Relaxed surfaces of LaS (Fm-3m)

Miller indices refer to the conventional cell with roughly a = 5.8 Å. A slab's termination, or an adsorbate's site, needn't be the most stable one. Unless it was free, the lattice is the bulk crystal's, which may come from another functional.

A (100) slab (3 La and 3 S atoms), relaxed in RPBE:
6
Lattice="4.1928 0 0 0 4.1928 0 0 0 21.5696" pbc="T T F"
S 2.096 2.096 7.682
La 0 0 7.998
S 0 0 10.785
La 2.096 2.096 10.785
La 0 0 13.571
S 2.096 2.096 13.887

A (100) slab with N added as an adsorbate (6 La, 1 N and 6 S atoms), relaxed in RPBE with the first 8 atoms held:
13
Lattice="4.1928 4.1928 0 -4.1928 4.1928 0 0 0 21.5696" pbc="T T F"
S -2.096 2.096 6.432
S 2.096 2.096 6.432
La 0 0 6.748
La 0 4.193 6.748
S 0 0 9.535
La -2.096 2.096 9.535
La 2.096 2.096 9.535
S 0 4.193 9.535
S -1.947 2.096 12.366
S 1.947 2.096 12.366
La 0 4.556 13.316
La 0 8.023 13.316
N 0 6.289 14.505

A (100) slab with N added as an adsorbate (6 La, 1 N and 6 S atoms), relaxed in RPBE with the first 8 atoms held:
13
Lattice="4.1928 4.1928 0 -4.1928 4.1928 0 0 0 21.5696" pbc="T T F"
S -2.096 2.096 6.432
S 2.096 2.096 6.432
La 0 0 6.748
La 0 4.193 6.748
S 0 0 9.535
La -2.096 2.096 9.535
La 2.096 2.096 9.535
S 0 4.193 9.535
S -2.096 2.204 12.528
La 0.192 4.089 12.463
La 4.001 4.089 12.463
S -2.096 6.035 12.568
N 2.096 3.302 13.533

A (100) slab with N added as an adsorbate (6 La, 1 N and 6 S atoms), relaxed in RPBE with the first 8 atoms held:
13
Lattice="4.1928 4.1928 0 -4.1928 4.1928 0 0 0 21.5696" pbc="T T F"
S -2.096 2.096 6.432
S 2.096 2.096 6.432
La 0 0 6.748
La 0 4.193 6.748
S 0 0 9.535
La -2.096 2.096 9.535
La 2.096 2.096 9.535
S 0 4.193 9.535
S -2.067 2.189 12.379
S -2.066 6.194 12.379
La 4.067 4.192 12.818
La -1.186 4.191 14.273
N -3.179 4.193 14.679

A (100) slab (6 La and 6 S atoms), relaxed in RPBE with the first 8 atoms held:
12
Lattice="4.1928 4.1928 0 -4.1928 4.1928 0 0 0 21.5696" pbc="T T F"
S -2.096 2.096 6.432
S 2.096 2.096 6.432
La 0 0 6.748
La 0 4.193 6.748
S 0 0 9.535
La -2.096 2.096 9.535
La 2.096 2.096 9.535
S 0 4.193 9.535
La 0 -0.001 12.32
La 0 4.193 12.32
S -2.096 2.096 12.63
S 2.096 2.096 12.63
